Relaxed structures from a DFT study of B2H6 adsorbed on bare Ge(100), with buckled dimers (p(2×2))

They can include metastable forms and reference structures, such as a clean host or a free molecule. Learned potentials proposed many of the starting structures, and made any amorphous part.

A slab (B2Ge56H22), relaxed in r2SCAN+rVV10 with the first 32 atoms held:
80
Lattice="11.3135 0 0 0 11.3135 0 0 0 31" pbc="T T F"
H 3.683 0.842 5.007
H 9.322 0.855 5
H 4.815 1.974 5.007
H 10.459 1.992 5
H 0.855 3.665 5
H 6.498 3.683 5.007
H 1.992 4.802 5
H 7.63 4.815 5.007
H 3.665 6.511 5
H 9.34 6.498 5.007
H 4.802 7.649 5
H 10.472 7.63 5.007
H 0.842 9.34 5.007
H 6.511 9.322 5
H 1.974 10.472 5.007
H 7.649 10.459 5
Ge 2.828 0 5.938
Ge 8.485 0 5.938
Ge 0 2.828 5.938
Ge 5.657 2.828 5.938
Ge 2.828 5.657 5.938
Ge 8.485 5.657 5.938
Ge 0 8.485 5.938
Ge 5.657 8.485 5.938
Ge 1.414 1.414 7.353
Ge 7.071 1.414 7.353
Ge 4.243 4.243 7.353
Ge 9.899 4.243 7.353
Ge 1.414 7.071 7.353
Ge 7.071 7.071 7.353
Ge 4.243 9.899 7.353
Ge 9.899 9.899 7.353
Ge 11.303 0.008 8.759
Ge 8.529 2.784 8.76
Ge 2.782 2.876 8.758
Ge 0.008 5.649 8.76
Ge 5.648 5.667 8.76
Ge 2.873 8.441 8.761
Ge 8.438 8.531 8.759
Ge 5.662 11.307 8.761
Ge 4.215 1.439 10.079
Ge 7.089 4.22 10.078
Ge 9.874 7.093 10.077
Ge 1.433 9.877 10.079
Ge 9.922 1.394 10.262
Ge 1.392 4.266 10.263
Ge 4.265 7.05 10.263
Ge 7.047 9.922 10.262
Ge 5.658 2.827 11.462
Ge 8.486 5.653 11.463
Ge 11.31 8.482 11.464
Ge 2.825 11.309 11.462
Ge 8.483 0.001 11.717
Ge 0.005 2.826 11.721
Ge 2.835 5.653 11.721
Ge 5.658 8.486 11.722
Ge 7.095 1.573 13.038
Ge 4.082 9.878 13.038
Ge 1.58 1.454 13.06
Ge 4.216 4.084 13.061
Ge 9.747 4.206 13.056
Ge 7.228 7.098 13.052
Ge 1.45 7.223 13.055
Ge 9.873 9.753 13.053
Ge 6.355 4.961 13.839
Ge 10.629 6.342 13.841
Ge 0.699 10.629 13.829
Ge 4.984 0.673 13.904
Ge 8.937 8.035 14.65
Ge 3.266 2.398 14.695
Ge 8.038 3.261 14.661
Ge 2.385 8.939 14.652
H 5.72 8.618 15.302
H 5.661 0.155 15.838
H 6.917 9.939 16.332
B 5.985 8.993 16.397
B 5.936 10.697 16.736
H 5.002 9.8 16.807
H 6.253 8.246 17.28
H 6.172 11.154 17.804

A slab (B2Ge56H22), relaxed in r2SCAN+rVV10 with the first 32 atoms held:
80
Lattice="11.3135 0 0 0 11.3135 0 0 0 31" pbc="T T F"
H 3.683 0.842 5.007
H 9.322 0.855 5
H 4.815 1.974 5.007
H 10.459 1.992 5
H 0.855 3.665 5
H 6.498 3.683 5.007
H 1.992 4.802 5
H 7.63 4.815 5.007
H 3.665 6.511 5
H 9.34 6.498 5.007
H 4.802 7.649 5
H 10.472 7.63 5.007
H 0.842 9.34 5.007
H 6.511 9.322 5
H 1.974 10.472 5.007
H 7.649 10.459 5
Ge 2.828 0 5.938
Ge 8.485 0 5.938
Ge 0 2.828 5.938
Ge 5.657 2.828 5.938
Ge 2.828 5.657 5.938
Ge 8.485 5.657 5.938
Ge 0 8.485 5.938
Ge 5.657 8.485 5.938
Ge 1.414 1.414 7.353
Ge 7.071 1.414 7.353
Ge 4.243 4.243 7.353
Ge 9.899 4.243 7.353
Ge 1.414 7.071 7.353
Ge 7.071 7.071 7.353
Ge 4.243 9.899 7.353
Ge 9.899 9.899 7.353
Ge 11.305 0.009 8.76
Ge 8.532 2.782 8.759
Ge 2.784 2.874 8.76
Ge 0.01 5.649 8.76
Ge 5.65 5.663 8.761
Ge 2.874 8.439 8.759
Ge 8.44 8.53 8.76
Ge 5.665 11.304 8.759
Ge 4.221 1.435 10.079
Ge 7.097 4.217 10.08
Ge 9.877 7.092 10.079
Ge 1.437 9.876 10.077
Ge 9.923 1.393 10.264
Ge 1.393 4.267 10.264
Ge 4.265 7.048 10.262
Ge 7.05 9.923 10.263
Ge 2.826 0 11.465
Ge 5.652 2.828 11.463
Ge 8.484 5.661 11.463
Ge 11.31 8.49 11.464
Ge 8.482 0.007 11.722
Ge 11.309 2.837 11.722
Ge 2.828 5.66 11.722
Ge 5.657 8.485 11.718
Ge 4.22 4.085 13.04
Ge 7.23 7.097 13.039
Ge 1.565 1.451 13.056
Ge 7.109 1.581 13.06
Ge 9.74 4.216 13.062
Ge 1.44 7.229 13.053
Ge 9.862 9.748 13.058
Ge 4.096 9.874 13.054
Ge 4.971 0.701 13.83
Ge 10.615 6.357 13.838
Ge 0.684 10.63 13.842
Ge 6.329 4.986 13.906
Ge 3.281 2.388 14.654
Ge 8.054 3.267 14.696
Ge 8.917 8.04 14.662
Ge 2.378 8.939 14.65
H 2.964 5.722 15.312
H 5.818 5.653 15.832
H 4.302 6.939 16.299
B 3.348 6.019 16.396
B 5.055 5.964 16.726
H 4.151 5.042 16.831
H 2.611 6.318 17.276
H 5.522 6.23 17.783

A slab (B2Ge56H22), relaxed in r2SCAN+rVV10 with the first 32 atoms held:
80
Lattice="11.3135 0 0 0 11.3135 0 0 0 31" pbc="T T F"
H 3.683 0.842 5.007
H 9.322 0.855 5
H 4.815 1.974 5.007
H 10.459 1.992 5
H 0.855 3.665 5
H 6.498 3.683 5.007
H 1.992 4.802 5
H 7.63 4.815 5.007
H 3.665 6.511 5
H 9.34 6.498 5.007
H 4.802 7.649 5
H 10.472 7.63 5.007
H 0.842 9.34 5.007
H 6.511 9.322 5
H 1.974 10.472 5.007
H 7.649 10.459 5
Ge 2.828 0 5.938
Ge 8.485 0 5.938
Ge 0 2.828 5.938
Ge 5.657 2.828 5.938
Ge 2.828 5.657 5.938
Ge 8.485 5.657 5.938
Ge 0 8.485 5.938
Ge 5.657 8.485 5.938
Ge 1.414 1.414 7.353
Ge 7.071 1.414 7.353
Ge 4.243 4.243 7.353
Ge 9.899 4.243 7.353
Ge 1.414 7.071 7.353
Ge 7.071 7.071 7.353
Ge 4.243 9.899 7.353
Ge 9.899 9.899 7.353
Ge 11.305 0.009 8.76
Ge 8.531 2.783 8.759
Ge 2.783 2.874 8.76
Ge 0.009 5.649 8.76
Ge 5.65 5.664 8.761
Ge 2.874 8.44 8.759
Ge 8.439 8.53 8.76
Ge 5.664 11.304 8.759
Ge 4.222 1.437 10.078
Ge 7.098 4.219 10.079
Ge 9.878 7.094 10.079
Ge 1.438 9.879 10.078
Ge 9.921 1.392 10.264
Ge 1.391 4.265 10.264
Ge 4.263 7.048 10.262
Ge 7.048 9.922 10.263
Ge 2.827 0.002 11.466
Ge 5.653 2.83 11.461
Ge 8.485 5.663 11.464
Ge 11.311 8.492 11.464
Ge 8.479 0.005 11.722
Ge 11.307 2.835 11.722
Ge 2.825 5.658 11.722
Ge 5.655 8.484 11.718
Ge 4.216 4.082 13.038
Ge 7.226 7.094 13.039
Ge 1.561 1.448 13.056
Ge 7.102 1.578 13.059
Ge 9.735 4.211 13.064
Ge 1.433 7.226 13.051
Ge 9.857 9.746 13.059
Ge 4.09 9.869 13.056
Ge 4.964 0.696 13.83
Ge 10.609 6.351 13.839
Ge 0.68 10.626 13.843
Ge 6.324 4.983 13.905
Ge 3.277 2.385 14.652
Ge 8.047 3.262 14.696
Ge 8.913 8.037 14.663
Ge 2.372 8.933 14.651
H 2.961 5.722 15.3
H 5.812 5.666 15.828
H 4.281 6.915 16.338
B 3.337 5.981 16.397
B 5.043 5.933 16.731
H 4.148 4.997 16.799
H 2.592 6.24 17.283
H 5.503 6.162 17.8

A slab (B2Ge56H22), relaxed in r2SCAN+rVV10 with the first 32 atoms held:
80
Lattice="11.3135 0 0 0 11.3135 0 0 0 31" pbc="T T F"
H 3.683 0.842 5.007
H 9.322 0.855 5
H 4.815 1.974 5.007
H 10.459 1.992 5
H 0.855 3.665 5
H 6.498 3.683 5.007
H 1.992 4.802 5
H 7.63 4.815 5.007
H 3.665 6.511 5
H 9.34 6.498 5.007
H 4.802 7.649 5
H 10.472 7.63 5.007
H 0.842 9.34 5.007
H 6.511 9.322 5
H 1.974 10.472 5.007
H 7.649 10.459 5
Ge 2.828 0 5.938
Ge 8.485 0 5.938
Ge 0 2.828 5.938
Ge 5.657 2.828 5.938
Ge 2.828 5.657 5.938
Ge 8.485 5.657 5.938
Ge 0 8.485 5.938
Ge 5.657 8.485 5.938
Ge 1.414 1.414 7.353
Ge 7.071 1.414 7.353
Ge 4.243 4.243 7.353
Ge 9.899 4.243 7.353
Ge 1.414 7.071 7.353
Ge 7.071 7.071 7.353
Ge 4.243 9.899 7.353
Ge 9.899 9.899 7.353
Ge 11.307 0.01 8.759
Ge 8.531 2.784 8.761
Ge 2.783 2.873 8.759
Ge 0.008 5.649 8.761
Ge 5.647 5.665 8.759
Ge 2.873 8.44 8.761
Ge 8.439 8.529 8.759
Ge 5.665 11.305 8.761
Ge 4.221 1.44 10.08
Ge 7.095 4.226 10.079
Ge 9.88 7.098 10.08
Ge 1.44 9.884 10.079
Ge 9.922 1.391 10.262
Ge 1.392 4.262 10.262
Ge 4.263 7.045 10.263
Ge 7.048 9.918 10.261
Ge 2.835 0.003 11.473
Ge 5.661 2.832 11.464
Ge 8.487 5.658 11.465
Ge 0.012 8.488 11.458
Ge 0.004 2.822 11.722
Ge 2.827 5.651 11.72
Ge 5.66 8.476 11.719
Ge 8.495 11.301 11.715
Ge 7.092 1.543 13.041
Ge 9.735 4.207 13.035
Ge 1.431 7.224 13.03
Ge 1.566 1.439 13.069
Ge 4.209 4.084 13.061
Ge 7.233 7.105 13.061
Ge 9.868 9.731 13.058
Ge 4.086 9.847 13.063
Ge 4.957 0.672 13.841
Ge 6.347 4.967 13.829
Ge 0.694 10.605 13.835
Ge 10.642 6.32 13.921
Ge 8.024 3.26 14.63
Ge 3.281 2.373 14.673
Ge 8.916 8.051 14.697
Ge 2.372 8.903 14.66
H 0.015 6.002 15.837
H 10.273 4.225 16.066
H 0.989 4.212 16.206
B 0.034 4.899 16.362
B 9.958 4.483 17.329
H 9.076 5.274 17.385
H 11.111 5.101 17.624
H 9.947 3.452 17.916

A slab (B2Ge56H22), relaxed in r2SCAN+rVV10 with the first 32 atoms held:
80
Lattice="11.3135 0 0 0 11.3135 0 0 0 31" pbc="T T F"
H 3.683 0.842 5.007
H 9.322 0.855 5
H 4.815 1.974 5.007
H 10.459 1.992 5
H 0.855 3.665 5
H 6.498 3.683 5.007
H 1.992 4.802 5
H 7.63 4.815 5.007
H 3.665 6.511 5
H 9.34 6.498 5.007
H 4.802 7.649 5
H 10.472 7.63 5.007
H 0.842 9.34 5.007
H 6.511 9.322 5
H 1.974 10.472 5.007
H 7.649 10.459 5
Ge 2.828 0 5.938
Ge 8.485 0 5.938
Ge 0 2.828 5.938
Ge 5.657 2.828 5.938
Ge 2.828 5.657 5.938
Ge 8.485 5.657 5.938
Ge 0 8.485 5.938
Ge 5.657 8.485 5.938
Ge 1.414 1.414 7.353
Ge 7.071 1.414 7.353
Ge 4.243 4.243 7.353
Ge 9.899 4.243 7.353
Ge 1.414 7.071 7.353
Ge 7.071 7.071 7.353
Ge 4.243 9.899 7.353
Ge 9.899 9.899 7.353
Ge 5.653 0 8.765
Ge 11.306 0.009 8.76
Ge 8.527 2.797 8.76
Ge 2.786 2.868 8.765
Ge 0.015 5.628 8.753
Ge 5.652 5.668 8.764
Ge 2.878 8.442 8.753
Ge 8.439 8.528 8.758
Ge 4.213 1.44 10.109
Ge 7.101 4.235 10.099
Ge 9.892 7.082 10.053
Ge 1.465 9.893 10.071
Ge 9.917 1.405 10.25
Ge 1.389 4.248 10.271
Ge 4.259 7.048 10.258
Ge 7.038 9.92 10.253
Ge 0.02 8.472 11.394
Ge 2.799 0.03 11.506
Ge 5.669 2.838 11.486
Ge 8.492 5.7 11.483
Ge 8.464 0.021 11.684
Ge 11.31 2.808 11.739
Ge 2.821 5.656 11.715
Ge 5.614 8.516 11.717
Ge 9.939 9.784 12.878
Ge 1.449 7.243 13.029
Ge 1.523 1.402 13.108
Ge 7.08 1.544 13.074
Ge 4.176 4.077 13.068
Ge 9.719 4.183 13.058
Ge 7.125 7.077 13.056
Ge 4.037 9.857 13.084
Ge 4.927 0.678 13.842
Ge 10.684 6.27 13.824
Ge 6.312 4.919 13.877
Ge 0.568 10.646 14.102
Ge 8.995 8.05 14.341
Ge 3.245 2.37 14.679
Ge 8.032 3.245 14.689
Ge 2.358 8.893 14.727
H 11.097 11.155 15.587
H 10.241 9.364 15.962
H 8.21 10.01 15.963
B 8.963 9.103 16.164
B 10.734 10.392 16.598
H 0.369 9.902 17.127
H 8.887 8.465 17.169
H 10.024 11.153 17.175

A slab (B2Ge56H22), relaxed in r2SCAN+rVV10 with the first 32 atoms held:
80
Lattice="11.3135 0 0 0 11.3135 0 0 0 31" pbc="T T F"
H 3.683 0.842 5.007
H 9.322 0.855 5
H 4.815 1.974 5.007
H 10.459 1.992 5
H 0.855 3.665 5
H 6.498 3.683 5.007
H 1.992 4.802 5
H 7.63 4.815 5.007
H 3.665 6.511 5
H 9.34 6.498 5.007
H 4.802 7.649 5
H 10.472 7.63 5.007
H 0.842 9.34 5.007
H 6.511 9.322 5
H 1.974 10.472 5.007
H 7.649 10.459 5
Ge 2.828 0 5.938
Ge 8.485 0 5.938
Ge 0 2.828 5.938
Ge 5.657 2.828 5.938
Ge 2.828 5.657 5.938
Ge 8.485 5.657 5.938
Ge 0 8.485 5.938
Ge 5.657 8.485 5.938
Ge 1.414 1.414 7.353
Ge 7.071 1.414 7.353
Ge 4.243 4.243 7.353
Ge 9.899 4.243 7.353
Ge 1.414 7.071 7.353
Ge 7.071 7.071 7.353
Ge 4.243 9.899 7.353
Ge 9.899 9.899 7.353
Ge 11.303 0.007 8.755
Ge 8.523 2.788 8.757
Ge 2.793 2.865 8.761
Ge 0.007 5.652 8.764
Ge 5.649 5.667 8.756
Ge 2.871 8.442 8.757
Ge 8.44 8.531 8.764
Ge 5.668 11.303 8.764
Ge 4.23 1.434 10.092
Ge 7.088 4.225 10.08
Ge 9.876 7.099 10.089
Ge 1.435 9.88 10.075
Ge 9.911 1.387 10.247
Ge 1.4 4.26 10.254
Ge 4.268 7.052 10.254
Ge 7.049 9.918 10.274
Ge 5.688 2.817 11.469
Ge 8.487 5.652 11.47
Ge 0.011 8.486 11.475
Ge 2.845 11.283 11.454
Ge 8.492 0.004 11.726
Ge 11.3 2.83 11.69
Ge 2.829 5.664 11.709
Ge 5.652 8.474 11.728
Ge 1.498 1.381 12.994
Ge 4.271 4.147 13.031
Ge 4.074 9.855 13.046
Ge 7.119 1.581 13.055
Ge 9.754 4.205 13.055
Ge 7.228 7.098 13.067
Ge 1.452 7.219 13.068
Ge 9.86 9.737 13.067
Ge 10.624 6.344 13.839
Ge 6.41 4.952 13.881
Ge 0.69 10.567 13.866
Ge 5.093 0.566 13.995
Ge 3.337 2.286 14.341
Ge 8.09 3.24 14.695
Ge 8.93 8.032 14.676
Ge 2.412 8.906 14.689
H 5.216 0.175 15.701
H 5.729 2.145 16.205
B 3.236 2.216 16.418
B 5.155 1.166 16.562
H 3.894 1.135 16.832
H 2.196 1.713 16.753
H 3.567 3.21 16.987
H 5.59 0.601 17.527
